Relaxed structures from a DFT study of the fcc Ir(111) / 4 atomic planes of hcp Ti(0001) / fcc Ir(111) junction

They can include metastable forms and reference structures, such as a clean host or a free molecule. Learned potentials proposed many of the starting structures, and made any amorphous part.

The stack (Ir157Ti52), relaxed in r2SCAN under constraints:
209
Lattice="10.7785 0 0 -5.3892 9.3345 0 0 0 43" pbc="T T F"
Ir 0 1.556 6.5
Ir 2.695 1.556 6.5
Ir 5.389 1.556 6.5
Ir 8.084 1.556 6.5
Ir -1.347 3.889 6.5
Ir 1.347 3.889 6.5
Ir 4.042 3.889 6.5
Ir 6.737 3.889 6.5
Ir -2.695 6.223 6.5
Ir 0 6.223 6.5
Ir 2.695 6.223 6.5
Ir 5.389 6.223 6.5
Ir -4.042 8.557 6.5
Ir -1.347 8.557 6.5
Ir 1.347 8.557 6.5
Ir 4.042 8.557 6.5
Ir 1.347 0.778 8.73
Ir 4.042 0.778 8.73
Ir 6.737 0.778 8.73
Ir 9.431 0.778 8.73
Ir 0 3.111 8.73
Ir 2.695 3.111 8.73
Ir 5.389 3.111 8.73
Ir 8.084 3.111 8.73
Ir -1.347 5.445 8.73
Ir 1.347 5.445 8.73
Ir 4.042 5.445 8.73
Ir 6.737 5.445 8.73
Ir -2.695 7.779 8.73
Ir 0 7.779 8.73
Ir 2.695 7.779 8.73
Ir 5.389 7.779 8.73
Ir 0.003 -0.001 10.924
Ir 5.38 0.004 10.915
Ir 8.089 0.004 10.914
Ir 1.345 2.333 10.933
Ir 4.038 2.339 10.925
Ir 9.426 2.333 10.939
Ir -0.007 4.662 10.925
Ir 2.692 4.67 10.939
Ir 1.345 6.993 10.914
Ir -2.695 9.332 10.939
Ir 6.73 2.338 10.952
Ir 5.383 4.673 10.956
Ir 8.077 4.662 10.957
Ir -4.038 7 10.957
Ir -1.35 6.995 10.951
Ir 4.046 7.003 10.95
Ir 5.364 1.567 13.112
Ir 8.093 1.555 13.144
Ir -0.002 6.198 13.11
Ir 2.684 6.215 13.142
Ir -1.355 8.568 13.143
Ir 1.344 8.557 13.09
Ir 4.06 8.57 13.11
Ir 0.011 1.549 13.16
Ir 2.691 1.571 13.16
Ir -1.351 3.873 13.209
Ir 1.331 3.882 13.16
Ir 4.024 3.899 13.21
Ir 6.727 3.877 13.216
Ir -2.683 6.223 13.216
Ir 5.378 6.236 13.217
Ir -4.03 8.564 13.209
Ir 5.509 0.111 15.343
Ir 1.186 7.047 15.341
Ir 2.733 9.17 15.343
Ir 1.482 0.794 15.437
Ir -0.06 2.981 15.438
Ir 2.607 3.223 15.437
Ir 5.285 2.991 15.485
Ir 8.035 3.023 15.474
Ir -1.192 5.42 15.487
Ir 6.733 5.444 15.494
Ir 3.979 5.53 15.474
Ir -2.596 7.786 15.473
Ir 5.333 7.925 15.483
Ti 9.977 0.681 16.773
Ti 3.844 1.299 16.765
Ti 0.992 5.013 16.766
Ti 7.052 1.171 17.08
Ti 2.87 7.306 17.085
Ti -0.502 7.858 17.085
Ti 1.344 2.332 17.609
Ti -1.45 3.374 17.58
Ti 6.398 3.833 17.573
Ti 3.645 4.231 17.579
Ti -2.481 5.959 17.568
Ti 5.505 6.541 17.569
Ti -3.55 8.727 17.58
Ti 8.76 1.395 19.552
Ti 2.212 5.714 19.552
Ti -1.551 9.227 19.552
Ti 5.847 2.045 19.663
Ti -0.658 6.376 19.662
Ti 4.234 7.913 19.662
Ti 1.345 8.558 19.654
Ti 0.773 0.729 19.769
Ti 3.019 2.642 19.77
Ti 0.241 3.629 19.769
Ti 7.978 4.26 19.826
Ti 5.085 4.964 19.825
Ti -3.638 7.112 19.825
Ti 9.946 0.131 21.941
Ti 7.193 0.927 21.906
Ti 4.341 1.551 21.941
Ti 0.525 5.321 21.941
Ti 2.592 7.307 21.905
Ti -0.36 8.102 21.905
Ti -1.474 3.012 21.997
Ti 6.336 3.696 22.032
Ti 3.341 4.437 21.996
Ti -2.33 5.977 22.032
Ti 5.418 6.666 22.032
Ti -3.222 8.889 21.995
Ti 1.344 2.336 22.09
Ti 8.031 4.355 24.231
Ti 5.142 4.868 24.231
Ti -3.748 7.117 24.23
Ti 1.346 8.558 24.248
Ti 0.7 0.644 24.268
Ti 8.764 1.526 24.267
Ti 5.973 2.022 24.302
Ti 3.132 2.621 24.27
Ti 0.201 3.739 24.27
Ti 2.327 5.649 24.267
Ti -0.697 6.496 24.302
Ti 4.152 7.819 24.301
Ti -1.665 9.161 24.268
Ir 6.739 5.445 26.322
Ir 9.489 0.709 26.442
Ir 6.777 0.767 26.406
Ir 4.076 0.859 26.441
Ir 8.065 3.082 26.405
Ir 5.356 3.178 26.421
Ir -1.384 5.38 26.422
Ir 1.264 5.431 26.442
Ir 4.03 5.478 26.406
Ir -2.656 7.771 26.406
Ir -0.009 7.816 26.407
Ir 2.669 7.75 26.407
Ir 5.467 7.775 26.42
Ir 1.419 0.784 26.533
Ir -0.024 3.048 26.536
Ir 2.656 3.166 26.536
Ir 8.099 1.527 28.723
Ir 5.416 1.56 28.733
Ir -1.362 3.868 28.73
Ir 4.036 3.912 28.731
Ir 6.734 3.884 28.705
Ir -2.687 6.219 28.705
Ir -0.015 6.239 28.732
Ir 2.668 6.224 28.723
Ir 5.391 6.229 28.705
Ir 4.038 8.532 28.732
Ir -4.014 8.551 28.73
Ir -1.328 8.579 28.723
Ir 1.349 8.555 28.741
Ir 0.01 1.52 28.761
Ir 2.722 1.577 28.761
Ir 1.317 3.897 28.762
Ir 6.747 2.338 30.949
Ir 5.394 4.67 30.948
Ir 8.083 4.665 30.948
Ir -4.036 6.996 30.948
Ir -1.352 7.003 30.95
Ir 4.047 6.992 30.949
Ir 2.704 0.004 30.96
Ir 5.397 0.005 30.953
Ir -1.343 2.325 30.959
Ir 1.351 2.333 30.964
Ir 4.055 2.343 30.959
Ir -0.011 4.67 30.959
Ir 2.691 4.67 30.959
Ir 1.344 7.001 30.953
Ir -5.381 9.319 30.959
Ir 2.702 9.327 30.953
Ir 1.352 0.777 33.16
Ir 4.046 0.777 33.16
Ir 6.741 0.777 33.16
Ir 9.435 0.777 33.16
Ir 0.004 3.11 33.16
Ir 2.699 3.11 33.16
Ir 5.394 3.11 33.16
Ir 8.088 3.11 33.16
Ir -1.343 5.444 33.16
Ir 1.352 5.444 33.16
Ir 4.046 5.444 33.16
Ir 6.741 5.444 33.16
Ir -2.69 7.777 33.16
Ir 0.004 7.777 33.16
Ir 2.699 7.777 33.16
Ir 5.394 7.777 33.16
Ir 0.004 1.554 35.39
Ir 2.699 1.554 35.39
Ir 5.394 1.554 35.39
Ir 8.088 1.554 35.39
Ir -1.343 3.888 35.39
Ir 1.352 3.888 35.39
Ir 4.046 3.888 35.39
Ir 6.741 3.888 35.39
Ir -2.69 6.222 35.39
Ir 0.004 6.222 35.39
Ir 2.699 6.222 35.39
Ir 5.394 6.222 35.39
Ir -4.038 8.555 35.39
Ir -1.343 8.555 35.39
Ir 1.352 8.555 35.39
Ir 4.046 8.555 35.39

One of the parted halves (Ir80Ti52), relaxed in r2SCAN with the first 32 atoms held:
132
Lattice="10.7785 0 0 -5.3892 9.3345 0 0 0 43" pbc="T T F"
Ir 0 1.556 6.5
Ir 2.695 1.556 6.5
Ir 5.389 1.556 6.5
Ir 8.084 1.556 6.5
Ir -1.347 3.889 6.5
Ir 1.347 3.889 6.5
Ir 4.042 3.889 6.5
Ir 6.737 3.889 6.5
Ir -2.695 6.223 6.5
Ir 0 6.223 6.5
Ir 2.695 6.223 6.5
Ir 5.389 6.223 6.5
Ir -4.042 8.557 6.5
Ir -1.347 8.557 6.5
Ir 1.347 8.557 6.5
Ir 4.042 8.557 6.5
Ir 1.347 0.778 8.73
Ir 4.042 0.778 8.73
Ir 6.737 0.778 8.73
Ir 9.431 0.778 8.73
Ir 0 3.111 8.73
Ir 2.695 3.111 8.73
Ir 5.389 3.111 8.73
Ir 8.084 3.111 8.73
Ir -1.347 5.445 8.73
Ir 1.347 5.445 8.73
Ir 4.042 5.445 8.73
Ir 6.737 5.445 8.73
Ir -2.695 7.779 8.73
Ir 0 7.779 8.73
Ir 2.695 7.779 8.73
Ir 5.389 7.779 8.73
Ir 5.389 0.005 10.936
Ir 8.079 0.005 10.938
Ir -1.342 2.334 10.939
Ir 1.35 2.32 10.935
Ir 4.046 2.33 10.929
Ir 6.747 2.344 10.935
Ir -2.686 4.675 10.939
Ir 0.003 4.664 10.937
Ir 2.688 4.667 10.929
Ir 5.391 4.673 10.929
Ir -1.348 7 10.941
Ir 1.335 7.006 10.938
Ir 4.027 7.006 10.936
Ir 6.732 7 10.937
Ir -2.693 9.323 10.938
Ir 5.388 9.329 10.939
Ir 2.703 1.522 13.148
Ir 4.04 3.889 13.119
Ir 6.759 3.914 13.149
Ir 2.658 6.231 13.148
Ir -0.001 1.537 13.168
Ir 5.414 1.58 13.151
Ir 8.097 1.564 13.168
Ir -1.335 3.877 13.173
Ir 1.352 3.854 13.151
Ir -2.705 6.236 13.177
Ir -0.01 6.209 13.177
Ir 5.354 6.234 13.151
Ir -4.06 8.549 13.172
Ir -1.333 8.557 13.176
Ir 1.348 8.574 13.172
Ir 4.024 8.565 13.168
Ir 4.116 0.771 15.446
Ir 2.752 3.058 15.354
Ir 5.404 3.19 15.356
Ir 1.301 5.381 15.447
Ir 3.963 5.423 15.355
Ir 6.703 5.515 15.448
Ir 1.38 0.714 15.484
Ir 9.43 0.777 15.513
Ir 6.749 0.862 15.48
Ir 0.064 3.056 15.479
Ir 8.121 3.171 15.485
Ir -1.36 5.473 15.483
Ir 5.308 7.749 15.478
Ir -2.665 7.774 15.482
Ir -0.02 7.755 15.481
Ir 2.621 7.782 15.482
Ti 3.054 0.594 17.621
Ti 0.232 1.35 17.627
Ti 8.143 1.85 17.626
Ti 5.204 2.463 17.619
Ti 2.237 3.587 17.62
Ti -0.607 4.174 17.598
Ti 7.386 4.669 17.618
Ti 4.691 5.587 17.62
Ti 1.693 6.384 17.619
Ti -4.16 7.764 17.598
Ti 3.756 8.448 17.625
Ti 0.73 9.044 17.597
Ti -1.347 6.993 17.667
Ti 4.043 3.88 19.84
Ti 7.769 0.243 19.865
Ti 4.875 0.94 19.9
Ti 1.981 1.778 19.877
Ti -0.966 2.476 19.866
Ti 6.895 3.146 19.876
Ti 1.084 4.631 19.901
Ti -1.794 5.306 19.919
Ti 6.176 6.071 19.901
Ti 3.257 6.721 19.876
Ti 0.338 7.446 19.918
Ti -2.581 8.223 19.918
Ti 5.331 8.923 19.866
Ti 0.315 1.256 22.24
Ti 8.179 1.967 22.24
Ti 5.256 2.667 22.249
Ti 2.386 3.437 22.249
Ti 4.489 5.538 22.248
Ti 3.635 8.421 22.243
Ti 3.202 0.532 22.27
Ti -0.5 4.136 22.275
Ti 7.365 4.827 22.271
Ti 1.564 6.283 22.269
Ti -1.347 6.992 22.272
Ti -4.243 7.691 22.274
Ti 0.708 9.151 22.273
Ti 7.786 0.285 24.367
Ti 4.867 1.007 24.403
Ti 1.963 1.75 24.369
Ti -0.944 2.437 24.367
Ti 6.926 3.144 24.369
Ti 4.042 3.881 24.381
Ti 1.146 4.605 24.406
Ti -1.769 5.322 24.399
Ti 6.119 6.03 24.404
Ti 3.238 6.745 24.369
Ti 0.312 7.46 24.397
Ti -2.582 8.193 24.399
Ti 5.288 8.922 24.37

One of the parted halves (Ir80Ti52, net moment 14.1 μB), relaxed in r2SCAN with the first 32 atoms held:
132
Lattice="10.7785 0 0 -5.3892 9.3345 0 0 0 43" pbc="T T F"
Ir 0 1.556 6.5
Ir 2.695 1.556 6.5
Ir 5.389 1.556 6.5
Ir 8.084 1.556 6.5
Ir -1.347 3.889 6.5
Ir 1.347 3.889 6.5
Ir 4.042 3.889 6.5
Ir 6.737 3.889 6.5
Ir -2.695 6.223 6.5
Ir 0 6.223 6.5
Ir 2.695 6.223 6.5
Ir 5.389 6.223 6.5
Ir -4.042 8.557 6.5
Ir -1.347 8.557 6.5
Ir 1.347 8.557 6.5
Ir 4.042 8.557 6.5
Ir 1.347 0.778 8.73
Ir 4.042 0.778 8.73
Ir 6.737 0.778 8.73
Ir 9.431 0.778 8.73
Ir 0 3.111 8.73
Ir 2.695 3.111 8.73
Ir 5.389 3.111 8.73
Ir 8.084 3.111 8.73
Ir -1.347 5.445 8.73
Ir 1.347 5.445 8.73
Ir 4.042 5.445 8.73
Ir 6.737 5.445 8.73
Ir -2.695 7.779 8.73
Ir 0 7.779 8.73
Ir 2.695 7.779 8.73
Ir 5.389 7.779 8.73
Ir 5.39 0.005 10.936
Ir 8.08 0.004 10.938
Ir -1.342 2.334 10.939
Ir 1.35 2.319 10.935
Ir 4.046 2.33 10.929
Ir 6.747 2.343 10.935
Ir -2.686 4.674 10.939
Ir 0.003 4.664 10.936
Ir 2.689 4.667 10.929
Ir 5.391 4.673 10.929
Ir -1.348 7 10.941
Ir 1.335 7.005 10.938
Ir 4.028 7.005 10.936
Ir 6.732 6.999 10.937
Ir -2.693 9.323 10.938
Ir 5.388 9.329 10.938
Ir 2.704 1.521 13.148
Ir 4.041 3.889 13.119
Ir 2.659 6.23 13.148
Ir 0 1.536 13.168
Ir 5.415 1.579 13.151
Ir 8.098 1.563 13.168
Ir -1.334 3.876 13.173
Ir 1.353 3.853 13.15
Ir 6.76 3.913 13.15
Ir -2.704 6.235 13.178
Ir -0.009 6.208 13.177
Ir 5.355 6.233 13.152
Ir -4.059 8.549 13.173
Ir -1.332 8.557 13.177
Ir 1.349 8.573 13.172
Ir 4.025 8.564 13.168
Ir 4.117 0.771 15.448
Ir 2.753 3.058 15.351
Ir 5.405 3.19 15.358
Ir 1.302 5.379 15.447
Ir 3.964 5.423 15.355
Ir 6.705 5.514 15.449
Ir 1.384 0.714 15.483
Ir 9.432 0.775 15.51
Ir 6.75 0.861 15.48
Ir 0.066 3.054 15.479
Ir 8.122 3.17 15.484
Ir -1.359 5.471 15.483
Ir 5.311 7.748 15.479
Ir -2.664 7.774 15.482
Ir -0.019 7.754 15.482
Ir 2.623 7.781 15.482
Ti 3.058 0.583 17.625
Ti 0.236 1.344 17.625
Ti 8.149 1.844 17.624
Ti 5.208 2.456 17.62
Ti 2.242 3.58 17.621
Ti -0.602 4.171 17.601
Ti 7.391 4.663 17.62
Ti 4.696 5.578 17.621
Ti 1.7 6.38 17.62
Ti -4.156 7.755 17.601
Ti 3.762 8.443 17.624
Ti 0.735 9.038 17.599
Ti -1.344 6.988 17.669
Ti 4.051 3.871 19.837
Ti 7.777 0.236 19.862
Ti 4.881 0.934 19.901
Ti 1.982 1.771 19.875
Ti -0.96 2.467 19.864
Ti 6.905 3.136 19.873
Ti 1.093 4.625 19.901
Ti -1.787 5.304 19.921
Ti 6.181 6.06 19.902
Ti 3.266 6.717 19.873
Ti 0.341 7.437 19.918
Ti -2.572 8.213 19.921
Ti 5.338 8.92 19.864
Ti 3.21 0.525 22.283
Ti 0.326 1.244 22.26
Ti 8.189 1.959 22.256
Ti 5.276 2.664 22.263
Ti 2.397 3.421 22.264
Ti -0.487 4.124 22.286
Ti 7.374 4.818 22.283
Ti 4.491 5.532 22.264
Ti 1.57 6.274 22.282
Ti -1.333 6.988 22.296
Ti -4.233 7.677 22.285
Ti 3.644 8.414 22.259
Ti 0.719 9.14 22.284
Ti 7.792 0.276 24.423
Ti 4.876 1.001 24.45
Ti 1.973 1.741 24.43
Ti -0.933 2.434 24.423
Ti 6.943 3.139 24.43
Ti 4.055 3.87 24.435
Ti 3.245 6.739 24.427
Ti 5.304 8.906 24.425
Ti 1.16 4.595 24.455
Ti -1.756 5.306 24.451
Ti 6.128 6.017 24.455
Ti 0.333 7.458 24.456
Ti -2.58 8.19 24.453

One of the parted halves (Ir80), relaxed in r2SCAN with the first 32 atoms held:
80
Lattice="10.7785 0 0 -5.3892 9.3345 0 0 0 43" pbc="T T F"
Ir -0.099 1.171 33.391
Ir 2.596 1.171 33.391
Ir 5.291 1.171 33.391
Ir 7.985 1.171 33.391
Ir -1.446 3.505 33.391
Ir 1.249 3.505 33.391
Ir 3.943 3.505 33.391
Ir 6.638 3.505 33.391
Ir -2.793 5.838 33.391
Ir -0.099 5.838 33.391
Ir 2.596 5.838 33.391
Ir 5.291 5.838 33.391
Ir -4.141 8.172 33.391
Ir -1.446 8.172 33.391
Ir 1.249 8.172 33.391
Ir 3.943 8.172 33.391
Ir 1.249 1.949 35.622
Ir 3.943 1.949 35.622
Ir 6.638 1.949 35.622
Ir 9.332 1.949 35.622
Ir -0.099 4.283 35.622
Ir 2.596 4.283 35.622
Ir 5.291 4.283 35.622
Ir 7.985 4.283 35.622
Ir -1.446 6.616 35.622
Ir 1.249 6.616 35.622
Ir 3.943 6.616 35.622
Ir 6.638 6.616 35.622
Ir -2.793 8.95 35.622
Ir -0.099 8.95 35.622
Ir 2.596 8.95 35.622
Ir 5.291 8.95 35.622
Ir -0.097 1.17 26.761
Ir 2.598 1.171 26.761
Ir 5.292 1.171 26.761
Ir 7.987 1.171 26.76
Ir -1.444 3.505 26.761
Ir 1.251 3.504 26.761
Ir 3.945 3.505 26.761
Ir 6.64 3.504 26.761
Ir -2.791 5.838 26.761
Ir -0.097 5.838 26.761
Ir 2.598 5.838 26.76
Ir 5.293 5.838 26.761
Ir -4.138 8.172 26.762
Ir -1.444 8.172 26.762
Ir 1.25 8.172 26.76
Ir 3.945 8.171 26.761
Ir 1.246 1.949 28.946
Ir 3.941 1.949 28.947
Ir 6.635 1.949 28.947
Ir 9.33 1.949 28.946
Ir -0.101 4.283 28.947
Ir 2.593 4.283 28.946
Ir 5.288 4.283 28.947
Ir 7.983 4.283 28.946
Ir -1.449 6.616 28.947
Ir 1.246 6.616 28.946
Ir 3.94 6.616 28.947
Ir 6.635 6.616 28.947
Ir -2.796 8.95 28.947
Ir -0.101 8.95 28.947
Ir 2.593 8.95 28.946
Ir 5.288 8.95 28.947
Ir 1.247 0.393 31.173
Ir 3.942 0.393 31.173
Ir 6.637 0.394 31.173
Ir 9.331 0.394 31.173
Ir -0.1 2.727 31.173
Ir 2.594 2.727 31.173
Ir 5.289 2.727 31.173
Ir 7.984 2.727 31.173
Ir -1.447 5.061 31.173
Ir 1.247 5.061 31.173
Ir 3.942 5.061 31.173
Ir 6.636 5.061 31.173
Ir -2.795 7.394 31.173
Ir -0.1 7.394 31.173
Ir 2.595 7.395 31.173
Ir 5.289 7.394 31.173
